Relaxed crystal structures

AgTaO3 (R-3c), relaxed in HSEsol:
{"group": "R-3c", "cell": {"a": 5.471, "c": 13.679}, "sites": [["Ag", "6a", 0, 0, 0.25], ["Ta", "6b", 0, 0, 0], ["O", "18e", 0.4389, 0, 0.25]]}

AgNbO3 (Pmc21), relaxed in MS2:
{"group": "Pmc2_1", "cell": {"a": 7.794, "b": 5.579, "c": 5.613}, "sites": [["Ag", "2a", 0, 0.2332, 0], ["Ag", "2b", 0.5, 0.2349, 0.0189], ["Nb", "4c", 0.2502, 0.2578, 0.5209], ["O", "2a", 0, 0.1986, 0.4865], ["O", "2b", 0.5, 0.2993, 0.4644], ["O", "4c", 0.2239, 0.4563, 0.1933], ["O", "4c", 0.2759, 0.0474, 0.7794]]}
